Relaxed crystal structures

HoSb (Fm-3m), relaxed in r2SCAN+rVV10:
{"group": "Fm-3m", "cell": {"a": 6.138}, "sites": [["Ho", "4a", 0, 0, 0], ["Sb", "4b", 0.5, 0.5, 0.5]]}
